Relaxed structures: P-3m1 Ge2As2Te5(0001) on R-3m Sb2Te3(0001)

1 cell of Ge2As2Te5(0001) on 1 of Sb2Te3(0001), with [2-1-10] along [1-210]; the film is strained by +4.2% and +4.2% in the plane and −3.8% along its normal. The learned potential PET-MAD placed the film on the substrate, for up to three pairs of terminations. DFT then relaxed up to 6 Å on each side of the interface, with the rest of the substrate held and the rest of the film rigid, and the same atoms of each slab alone.

The interface (4 As, 4 Ge, 6 Sb and 19 Te atoms), relaxed in r2SCAN+rVV10:
33
Lattice="4.2821 0 0 -2.141 3.7084 0 0 0 76.8" pbc="T T F"
Te 0.005 0 8.089
Sb 2.145 1.239 9.78
Te 0.002 2.474 11.752
Sb 0 0 13.72
Te 2.141 1.236 15.421
Te 0 2.472 18.45
Sb 0 0 20.151
Te 2.141 1.236 22.125
Sb 0 2.472 24.099
Te 0 0 25.8
Te 2.141 1.236 28.829
Sb 0 2.472 30.53
Te -2.137 3.705 32.513
Sb 2.141 1.255 34.498
Te -0.002 2.483 36.205
Te 0.085 0.163 39.099
As 2.206 1.63 40.595
Te 0.084 2.599 42.395
Ge 0.08 0.373 44.072
Te 2.181 1.357 45.783
Ge 0.07 2.857 47.529
Te 0.043 0.176 49.147
As 2.207 1.703 50.994
Te 0.049 2.693 52.451
Te 0.038 0.185 55.384
As 2.219 1.619 56.841
Te 0.05 2.637 58.665
Ge 0.08 0.373 60.316
Te 2.181 1.357 62.026
Ge 0.07 2.857 63.773
Te 0.048 0.173 65.388
As 2.206 1.738 67.214
Te 0.043 2.679 68.698

The strained slab of P-3m1 Ge2As2Te5(0001) alone (4 As, 4 Ge and 10 Te atoms), relaxed in r2SCAN+rVV10:
18
Lattice="4.2821 0 0 -2.141 3.7084 0 0 0 43.2" pbc="T T F"
Te 0.116 0.138 6.785
As 2.183 1.621 8.257
Te 0.121 2.577 10.064
Ge 0.101 0.364 11.756
Te 2.203 1.347 13.467
Ge 0.091 2.848 15.213
Te 0.065 0.167 16.832
As 2.228 1.694 18.678
Te 0.071 2.684 20.135
Te 0.06 0.176 23.069
As 2.241 1.61 24.526
Te 0.072 2.628 26.35
Ge 0.101 0.364 28
Te 2.203 1.347 29.711
Ge 0.091 2.848 31.457
Te 0.069 0.164 33.072
As 2.228 1.728 34.899
Te 0.064 2.67 36.383
